Relaxed structures from a DFT study of the ligand transfer F* + Al(CH3)3 → CH3* + AlF(CH3)2, which hands CH3 to the added Zr atom (originally bonded to 6 F) on β-ZrF4(100) with one added ZrF4 unit

They can include metastable forms and reference structures, such as a clean host or a free molecule. Learned potentials proposed many of the starting structures, and made any amorphous part.

A slab (AlC3F132H9Zr33), relaxed in r2SCAN+rVV10 with the first 54 atoms held:
178
Lattice="12.5928 0 0 3.1541 12.1914 0 0 0 32.5" pbc="T T F"
F 8.293 0.229 6.013
F 3.203 1.425 6
F 3.574 6.325 6.014
F 11.076 7.521 6
F 10.513 4.226 6.604
F 6.764 6.041 6.618
F 5.794 10.322 6.604
F 14.638 12.137 6.617
F 1.495 4.386 6.896
F 9.369 10.482 6.896
F 5.878 0.895 7.079
F 13.751 6.991 7.079
F 4.005 3.724 7.285
F 11.879 9.819 7.285
Zr 4.113 1.719 7.613
Zr 2.83 5.574 7.57
Zr 11.987 7.815 7.613
Zr 10.704 11.67 7.57
F 10.845 2.102 8.087
F 6.126 8.197 8.088
F 8.74 5.354 8.188
F 4.021 11.45 8.188
F 11.486 5.972 8.32
F 6.767 12.068 8.32
F 4.787 5.819 8.4
F 12.66 11.915 8.4
Zr 11.532 0.152 8.48
Zr 10.416 4.125 8.471
Zr 6.812 6.248 8.48
Zr 5.697 10.221 8.471
F 7.436 0.999 9.049
F 2.662 2.151 9
F 2.717 7.094 9.049
F 10.536 8.247 9.001
F 0.376 1.393 9.327
F 5.309 2.244 9.284
F 8.855 3.015 9.265
F 12.305 3.808 9.312
F 6.688 4.335 9.289
F 8.249 7.488 9.327
F 13.182 8.34 9.285
F 4.135 9.111 9.265
F 7.586 9.904 9.312
F 14.561 10.431 9.289
F 2.225 4.56 9.396
F 10.1 10.656 9.396
F 10.72 0.757 10.428
Zr 7.088 2.545 10.386
Zr 1.327 2.974 10.4
F 10.132 5.055 10.414
F 6.001 6.853 10.428
Zr 2.369 8.641 10.386
Zr 9.201 9.069 10.4
F 5.413 11.15 10.414
F 14.068 7.054 11.431
F 9.707 7.297 11.445
F 11.013 9.422 11.421
F 6.19 0.982 11.457
F 1.843 1.196 11.457
F 8.639 1.627 11.485
F 3.099 3.365 11.492
F 5.617 3.497 11.549
F 8.034 4.032 11.467
F 3.927 7.741 11.509
F 3.321 10.141 11.474
F 8.665 10.735 11.535
F 12.288 2.458 11.564
F 13.414 4.634 11.564
F 7.551 8.555 11.556
F 13.518 9.582 11.569
F 12.231 0.1 12.349
Zr 9.381 5.386 12.331
F 7.486 6.172 12.319
Zr 10.61 1.469 12.363
F 10.299 3.484 12.367
Zr 5.891 7.559 12.372
F 5.584 9.597 12.42
Zr 4.671 11.487 12.351
F 5.085 5.701 12.815
F 11.39 5.68 12.771
F 6.678 11.811 12.772
F 13.008 11.784 12.768
F 10.594 11.333 12.955
Zr 12.154 9.93 13.12
F 4.632 1.795 13.203
Zr 4.302 3.807 13.175
F 2.683 5.182 13.224
Zr 13.391 5.996 13.182
F 12.447 7.893 13.166
Zr 8.697 12.088 13.17
F 2.215 7.449 13.843
F 9.369 6.747 13.924
F 10.469 9.035 13.903
F 1.494 0.608 13.993
F 9.291 1.8 13.969
F 2.611 2.799 13.968
F 6.276 3.625 14.034
F 8.663 4.341 14.019
F 4.634 7.945 14.044
F 7.129 7.908 14.043
F 8.364 10.193 14.027
F 6.918 1.203 14.072
F 11.8 1.848 14.083
F 13.05 4.039 14.052
F 3.867 10.403 14.065
F 13.973 9.759 14.163
F 11.868 10.908 15.044
F 4.887 0.209 15.149
Zr 0.975 2.31 15.13
Zr 7.852 2.755 15.148
F 4.193 4.431 15.132
F 12.838 6.288 15.116
Zr 8.89 8.395 15.099
Zr 3.054 8.794 15.116
F 10.681 7.616 15.901
F 9.634 3.161 16.121
F 3.543 6.913 16.083
F 0.206 0.691 16.242
F 2.656 1.427 16.211
F 1.926 3.809 16.232
F 14.057 8.191 16.241
F 7.328 9.174 16.233
F 8.282 0.965 16.268
F 6.096 2.29 16.279
F 9.71 9.974 16.251
F 7.47 4.341 16.447
F 8.291 6.875 16.371
F 15.063 10.416 16.433
F 12.173 3.084 16.494
F 4.652 9.175 16.461
F 12.154 9.404 17.005
Zr 11.191 11.199 16.978
Zr 4.538 1.181 17.052
Zr 3.353 5.105 17.055
F 5.422 5.484 17.159
Zr 12.382 7.253 17.165
F 6.83 11.474 17.207
F 11.475 5.428 17.343
F 6.29 0.012 17.446
F 14.071 5.919 17.354
F 4.057 3.162 17.475
F 13.093 11.761 17.642
Zr 6.083 9.7 17.888
Zr 15.166 11.819 17.901
Zr 10.715 3.486 17.984
Zr 7.323 5.812 17.958
F 6.25 7.629 18.003
F 4.514 11.231 18.03
F 9.171 4.89 18.235
F 10.645 7.781 18.373
F 11.764 1.529 18.461
F 9.328 2.316 18.603
F 13.128 7.727 18.833
F 7.964 9.692 18.753
F 10.695 10.384 18.781
F 4.384 1.055 18.927
F 3.488 5.344 18.912
F 8.406 7.135 19.181
F 6.711 4.902 19.483
F 11.569 3.969 19.596
F 5.426 9.458 19.641
F 14.94 10.991 19.568
Zr 9.592 8.787 19.859
F 9.446 10.583 20.895
F 10.938 8.238 21.047
H 7.071 8.099 21.064
H 6.931 12.123 21.549
H 8.54 7.271 21.615
C 8.002 8.229 21.618
H 5.938 10.685 21.747
C 6.771 11.243 22.18
Al 8.408 10.204 22.329
H 7.691 8.256 22.676
H 6.441 11.611 23.155
H 10.441 9.464 23.704
C 9.576 10.11 23.877
H 9.961 11.096 24.152
H 9.058 9.724 24.761

A slab (AlC3F132H9Zr33), relaxed in r2SCAN+rVV10 with the first 54 atoms held:
178
Lattice="12.5928 0 0 3.1541 12.1914 0 0 0 32.5" pbc="T T F"
F 8.293 0.229 6.013
F 3.203 1.425 6
F 3.574 6.325 6.014
F 11.076 7.521 6
F 10.513 4.226 6.604
F 6.764 6.041 6.618
F 5.794 10.322 6.604
F 14.638 12.137 6.617
F 1.495 4.386 6.896
F 9.369 10.482 6.896
F 5.878 0.895 7.079
F 13.751 6.991 7.079
F 4.005 3.724 7.285
F 11.879 9.819 7.285
Zr 4.113 1.719 7.613
Zr 2.83 5.574 7.57
Zr 11.987 7.815 7.613
Zr 10.704 11.67 7.57
F 10.845 2.102 8.087
F 6.126 8.197 8.088
F 8.74 5.354 8.188
F 4.021 11.45 8.188
F 11.486 5.972 8.32
F 6.767 12.068 8.32
F 4.787 5.819 8.4
F 12.66 11.915 8.4
Zr 11.532 0.152 8.48
Zr 10.416 4.125 8.471
Zr 6.812 6.248 8.48
Zr 5.697 10.221 8.471
F 7.436 0.999 9.049
F 2.662 2.151 9
F 2.717 7.094 9.049
F 10.536 8.247 9.001
F 0.376 1.393 9.327
F 5.309 2.244 9.284
F 8.855 3.015 9.265
F 12.305 3.808 9.312
F 6.688 4.335 9.289
F 8.249 7.488 9.327
F 13.182 8.34 9.285
F 4.135 9.111 9.265
F 7.586 9.904 9.312
F 14.561 10.431 9.289
F 2.225 4.56 9.396
F 10.1 10.656 9.396
F 10.72 0.757 10.428
Zr 7.088 2.545 10.386
Zr 1.327 2.974 10.4
F 10.132 5.055 10.414
F 6.001 6.853 10.428
Zr 2.369 8.641 10.386
Zr 9.201 9.069 10.4
F 5.413 11.15 10.414
F 14.069 7.053 11.431
F 9.708 7.297 11.445
F 11.013 9.422 11.421
F 6.187 0.984 11.46
F 1.843 1.196 11.457
F 8.638 1.626 11.485
F 3.099 3.365 11.492
F 5.615 3.496 11.549
F 8.034 4.031 11.468
F 3.927 7.742 11.51
F 3.321 10.141 11.474
F 8.664 10.737 11.534
F 12.288 2.458 11.564
F 13.416 4.633 11.567
F 7.551 8.555 11.557
F 13.518 9.582 11.568
Zr 9.382 5.386 12.33
F 7.487 6.172 12.319
F 12.231 0.101 12.351
Zr 10.61 1.469 12.363
F 10.298 3.484 12.364
Zr 5.891 7.559 12.372
F 5.585 9.597 12.42
Zr 4.671 11.487 12.351
F 5.084 5.701 12.817
F 11.39 5.679 12.773
F 6.678 11.812 12.773
F 13.008 11.783 12.767
F 10.594 11.332 12.954
Zr 12.153 9.929 13.117
F 4.631 1.794 13.213
Zr 4.302 3.807 13.175
F 2.684 5.184 13.228
Zr 13.391 5.997 13.183
F 12.446 7.892 13.163
Zr 8.697 12.087 13.171
F 2.214 7.453 13.843
F 9.37 6.748 13.924
F 10.473 9.035 13.908
F 1.494 0.607 13.995
F 9.291 1.8 13.967
F 2.604 2.8 13.962
F 6.28 3.626 14.029
F 8.668 4.342 14.019
F 4.635 7.948 14.044
F 7.128 7.905 14.043
F 8.364 10.19 14.02
F 6.918 1.201 14.075
F 11.802 1.85 14.084
F 13.047 4.044 14.058
F 3.866 10.404 14.064
F 13.969 9.758 14.165
F 11.87 10.916 15.041
Zr 0.975 2.312 15.131
Zr 7.853 2.758 15.145
F 4.193 4.42 15.134
F 12.84 6.295 15.118
Zr 8.887 8.393 15.099
Zr 3.055 8.796 15.116
F 4.891 0.2 15.158
F 10.682 7.616 15.905
F 9.634 3.154 16.124
F 3.539 6.911 16.074
F 0.209 0.692 16.246
F 2.659 1.432 16.209
F 1.925 3.815 16.233
F 14.061 8.194 16.249
F 7.325 9.184 16.225
F 9.71 9.979 16.241
F 8.279 0.965 16.268
F 6.095 2.292 16.277
F 7.469 4.346 16.436
F 8.289 6.879 16.373
F 15.057 10.424 16.427
F 12.173 3.087 16.497
F 4.646 9.177 16.469
F 12.159 9.411 17.001
Zr 11.19 11.199 16.968
Zr 4.54 1.186 17.053
Zr 3.355 5.108 17.054
F 5.418 5.495 17.146
Zr 12.383 7.258 17.166
F 6.82 11.487 17.233
F 11.48 5.437 17.357
F 14.073 5.927 17.362
F 6.296 0.012 17.454
F 4.055 3.163 17.48
F 13.083 11.762 17.648
Zr 6.088 9.695 17.897
Zr 15.162 11.816 17.902
Zr 10.716 3.487 17.987
Zr 7.319 5.805 17.964
F 6.251 7.63 18.002
F 4.502 11.22 18.046
F 9.175 4.885 18.222
F 10.647 7.812 18.369
F 11.768 1.523 18.463
F 9.335 2.311 18.612
F 7.997 9.702 18.715
F 13.117 7.742 18.84
F 10.67 10.363 18.775
F 4.432 1.069 18.935
F 3.491 5.346 18.912
F 8.388 7.101 19.197
F 6.696 4.809 19.428
F 11.584 3.953 19.596
F 14.906 10.985 19.566
F 5.462 9.47 19.656
Zr 9.569 8.764 19.861
H 9.622 11.564 20.608
H 6.765 11.698 20.911
F 10.619 7.833 21.107
F 7.948 8.579 21.159
H 10.888 10.464 21.193
C 9.825 10.73 21.283
C 6.717 11.298 21.928
H 5.715 10.882 22.066
Al 8.098 9.977 22.288
H 9.837 11.177 22.292
H 6.806 12.153 22.605
H 9.465 8.62 23.975
C 8.581 9.262 24.027
H 7.774 8.66 24.453
H 8.797 10.052 24.753

A slab (AlC3F132H9Zr33), relaxed in r2SCAN+rVV10 with the first 54 atoms held:
178
Lattice="12.5928 0 0 3.1541 12.1914 0 0 0 32.5" pbc="T T F"
F 8.293 0.229 6.013
F 3.203 1.425 6
F 3.574 6.325 6.014
F 11.076 7.521 6
F 10.513 4.226 6.604
F 6.764 6.041 6.618
F 5.794 10.322 6.604
F 14.638 12.137 6.617
F 1.495 4.386 6.896
F 9.369 10.482 6.896
F 5.878 0.895 7.079
F 13.751 6.991 7.079
F 4.005 3.724 7.285
F 11.879 9.819 7.285
Zr 4.113 1.719 7.613
Zr 2.83 5.574 7.57
Zr 11.987 7.815 7.613
Zr 10.704 11.67 7.57
F 10.845 2.102 8.087
F 6.126 8.197 8.088
F 8.74 5.354 8.188
F 4.021 11.45 8.188
F 11.486 5.972 8.32
F 6.767 12.068 8.32
F 4.787 5.819 8.4
F 12.66 11.915 8.4
Zr 11.532 0.152 8.48
Zr 10.416 4.125 8.471
Zr 6.812 6.248 8.48
Zr 5.697 10.221 8.471
F 7.436 0.999 9.049
F 2.662 2.151 9
F 2.717 7.094 9.049
F 10.536 8.247 9.001
F 0.376 1.393 9.327
F 5.309 2.244 9.284
F 8.855 3.015 9.265
F 12.305 3.808 9.312
F 6.688 4.335 9.289
F 8.249 7.488 9.327
F 13.182 8.34 9.285
F 4.135 9.111 9.265
F 7.586 9.904 9.312
F 14.561 10.431 9.289
F 2.225 4.56 9.396
F 10.1 10.656 9.396
F 10.72 0.757 10.428
Zr 7.088 2.545 10.386
Zr 1.327 2.974 10.4
F 10.132 5.055 10.414
F 6.001 6.853 10.428
Zr 2.369 8.641 10.386
Zr 9.201 9.069 10.4
F 5.413 11.15 10.414
F 14.068 7.054 11.434
F 11.008 9.435 11.43
F 6.191 0.981 11.46
F 1.841 1.194 11.456
F 8.64 1.625 11.482
F 3.101 3.359 11.486
F 5.616 3.493 11.549
F 8.037 4.028 11.468
F 9.711 7.301 11.451
F 3.925 7.74 11.51
F 3.319 10.139 11.477
F 8.674 10.743 11.531
F 12.29 2.455 11.566
F 13.412 4.632 11.565
F 7.552 8.558 11.555
F 13.51 9.584 11.558
Zr 9.384 5.386 12.332
F 7.493 6.172 12.307
F 12.227 0.096 12.354
Zr 10.609 1.468 12.364
F 10.303 3.485 12.366
Zr 5.89 7.558 12.369
F 5.583 9.594 12.415
Zr 4.671 11.486 12.351
F 5.086 5.701 12.809
F 11.392 5.685 12.764
F 6.677 11.809 12.773
F 12.998 11.785 12.768
F 10.592 11.326 13.006
Zr 12.16 9.926 13.125
F 4.623 1.793 13.211
Zr 4.3 3.806 13.17
F 2.684 5.181 13.204
Zr 13.393 5.995 13.182
F 12.458 7.895 13.167
Zr 8.695 12.088 13.171
F 9.375 6.737 13.942
F 2.219 7.433 13.859
F 10.473 9.018 13.905
F 1.493 0.611 13.992
F 9.291 1.801 13.965
F 2.603 2.804 13.963
F 6.268 3.639 14.034
F 8.664 4.338 14.015
F 4.635 7.945 14.047
F 7.131 7.885 14.033
F 8.355 10.178 13.997
F 6.911 1.226 14.052
F 11.8 1.846 14.088
F 13.05 4.045 14.063
F 14.01 9.766 14.12
F 3.889 10.407 14.073
Zr 0.974 2.305 15.135
Zr 7.848 2.758 15.141
F 4.176 4.445 15.121
F 12.806 6.295 15.11
Zr 8.88 8.401 15.091
Zr 3.06 8.802 15.117
F 11.909 10.849 15.082
F 4.907 0.194 15.158
F 10.666 7.65 15.951
F 9.628 3.141 16.124
F 3.524 6.938 16.103
F 8.268 0.941 16.239
F 2.673 1.422 16.196
F 1.927 3.792 16.243
F 14.007 8.222 16.192
F 7.288 9.196 16.165
F 9.694 10.014 16.211
F 0.231 0.681 16.262
F 6.096 2.305 16.272
F 7.484 4.357 16.43
F 8.278 6.911 16.396
F 15.038 10.427 16.422
F 12.166 3.063 16.499
F 4.638 9.196 16.48
Zr 3.356 5.107 17.045
Zr 11.17 11.196 16.992
Zr 4.542 1.192 17.055
F 5.419 5.482 17.121
F 12.11 9.402 17.122
Zr 12.394 7.237 17.155
F 6.837 11.482 17.243
F 11.496 5.404 17.314
F 14.068 5.907 17.32
F 6.293 0.048 17.459
F 4.06 3.174 17.473
F 13.07 11.762 17.656
Zr 6.128 9.687 17.889
Zr 15.159 11.805 17.905
Zr 10.703 3.493 17.983
Zr 7.303 5.809 17.961
F 6.188 7.623 17.981
F 4.491 11.185 18.076
F 9.183 4.929 18.216
F 11.734 1.511 18.464
F 10.742 7.652 18.465
F 9.303 2.346 18.616
F 8.101 9.572 18.574
F 13.245 7.74 18.779
F 10.538 10.404 18.797
F 4.386 1.087 18.93
F 3.49 5.374 18.899
F 8.28 7.134 19.231
F 6.689 4.782 19.406
F 11.578 3.964 19.589
F 14.872 10.955 19.559
F 5.675 9.563 19.709
Zr 9.6 8.703 19.869
H 12.275 9.354 20.216
H 13.11 6.359 20.845
F 9.896 7.073 21.107
C 11.597 9.35 21.073
F 8.57 9.522 21.219
H 11.129 10.338 21.169
C 12.757 6.35 21.878
H 12.288 9.37 21.932
H 12.481 5.319 22.115
Al 11.27 7.555 22.189
H 13.614 6.601 22.512
H 9.706 8.76 23.826
C 10.516 8.032 23.914
H 10.108 7.16 24.432
H 11.268 8.464 24.582

A slab (CF131H3Zr33), relaxed in r2SCAN+rVV10 with the first 54 atoms held:
168
Lattice="12.5928 0 0 3.1541 12.1914 0 0 0 32.5" pbc="T T F"
F 8.293 0.229 6.013
F 3.203 1.425 6
F 3.574 6.325 6.014
F 11.076 7.521 6
F 10.513 4.226 6.604
F 6.764 6.041 6.618
F 5.794 10.322 6.604
F 14.638 12.137 6.618
F 1.495 4.386 6.896
F 9.369 10.482 6.896
F 5.878 0.895 7.079
F 13.751 6.991 7.079
F 4.005 3.724 7.285
F 11.879 9.819 7.285
Zr 4.113 1.719 7.613
Zr 2.83 5.574 7.57
Zr 11.987 7.815 7.613
Zr 10.704 11.67 7.57
F 10.845 2.102 8.087
F 6.126 8.197 8.088
F 8.74 5.354 8.188
F 4.021 11.45 8.188
F 11.486 5.972 8.32
F 6.767 12.068 8.32
F 4.787 5.819 8.4
F 12.66 11.915 8.4
Zr 11.532 0.152 8.48
Zr 10.416 4.125 8.471
Zr 6.812 6.248 8.48
Zr 5.697 10.221 8.471
F 7.436 0.999 9.049
F 2.662 2.151 9
F 2.717 7.094 9.049
F 10.536 8.247 9.001
F 0.376 1.393 9.327
F 5.309 2.244 9.284
F 8.855 3.015 9.265
F 12.305 3.808 9.312
F 6.688 4.335 9.289
F 8.249 7.488 9.327
F 13.182 8.34 9.285
F 4.135 9.111 9.265
F 7.586 9.904 9.312
F 14.561 10.431 9.289
F 2.225 4.56 9.396
F 10.1 10.656 9.396
F 10.72 0.757 10.428
Zr 7.088 2.545 10.386
Zr 1.327 2.974 10.4
F 10.132 5.055 10.414
F 6.001 6.853 10.428
Zr 2.369 8.641 10.386
Zr 9.201 9.069 10.4
F 5.413 11.15 10.414
F 6.155 0.967 11.424
F 3.124 3.388 11.446
F 14.026 7.038 11.405
F 11.022 9.469 11.403
F 1.853 1.201 11.46
F 8.629 1.628 11.488
F 8.038 4.042 11.46
F 9.709 7.299 11.467
F 3.918 7.731 11.499
F 3.327 10.137 11.47
F 12.295 2.442 11.58
F 5.631 3.474 11.565
F 13.414 4.612 11.577
F 7.562 8.545 11.56
F 13.527 9.561 11.583
F 8.674 10.727 11.551
F 12.223 0.084 12.346
Zr 9.383 5.384 12.338
F 7.489 6.172 12.347
Zr 4.671 11.483 12.342
Zr 10.606 1.459 12.368
F 10.31 3.481 12.363
Zr 5.897 7.556 12.368
F 5.593 9.584 12.384
F 5.071 5.693 12.775
F 11.384 5.698 12.76
F 6.67 11.802 12.786
F 12.978 11.783 12.755
Zr 12.143 9.929 13.15
F 10.579 11.349 13.054
F 4.567 1.799 13.219
Zr 4.28 3.813 13.154
F 2.678 5.21 13.221
Zr 13.38 6 13.169
F 12.435 7.905 13.216
Zr 8.691 12.107 13.156
F 2.199 7.485 13.745
F 10.354 8.978 13.722
F 2.501 2.85 13.837
F 6.896 1.345 13.897
F 1.477 0.596 13.999
F 9.305 1.795 13.975
F 8.667 4.302 14.003
F 9.365 6.686 14.005
F 4.634 7.905 14.009
F 8.328 10.219 14.045
F 3.939 10.38 14.044
F 11.804 1.781 14.115
F 6.224 3.695 14.054
F 12.986 4.052 14.072
F 7.146 7.923 14.061
F 14.05 9.816 14.098
Zr 3.028 8.78 15.041
Zr 0.979 2.318 15.103
Zr 7.812 2.745 15.114
F 4.115 4.365 15.137
F 12.908 6.296 15.112
Zr 8.937 8.442 15.062
F 11.861 10.616 15.085
F 5.018 0.23 15.156
F 10.788 7.738 15.851
F 2.839 1.564 15.969
F 3.406 6.872 15.974
F 8.092 0.866 16.106
F 9.535 3.049 16.194
F 13.966 8.295 16.197
F 7.286 9.266 16.201
F 6.098 2.355 16.304
F 1.874 3.785 16.284
F 7.465 4.445 16.349
F 9.678 9.955 16.278
F 0.537 0.691 16.438
F 12.104 2.989 16.443
F 4.685 9.011 16.352
F 2.703 10.382 16.373
F 8.321 7.056 16.493
F 13.348 11.861 16.851
Zr 4.537 1.207 17.03
Zr 3.336 5.105 17.03
F 5.402 5.625 17.026
F 6.58 11.542 16.988
F 11.498 5.395 17.179
Zr 12.388 7.252 17.173
Zr 11.186 11.239 17.154
F 14.073 5.922 17.353
F 12.124 9.453 17.371
F 6.156 0.004 17.505
F 4.081 3.203 17.531
Zr 6.055 9.738 17.691
Zr 15.084 11.821 17.799
Zr 7.277 5.82 17.9
Zr 10.702 3.53 17.96
F 9.177 5.006 18.119
F 6.166 7.725 18.129
F 4.426 10.845 18.318
F 11.627 1.5 18.431
F 10.641 7.513 18.388
F 4.071 0.979 18.848
F 9.303 2.553 18.793
F 10.136 10.158 18.842
F 11.786 12.027 18.758
F 3.563 5.474 18.863
F 13.165 7.637 18.858
F 7.448 9.831 19.02
F 6.648 4.724 19.282
F 8.242 7.026 19.352
F 14.58 10.922 19.368
F 11.705 4.047 19.481
Zr 9.55 8.556 19.877
H 12.132 8.137 20.826
C 11.138 8.013 21.259
F 8.441 9.043 21.34
H 10.999 6.943 21.47
H 11.058 8.556 22.202
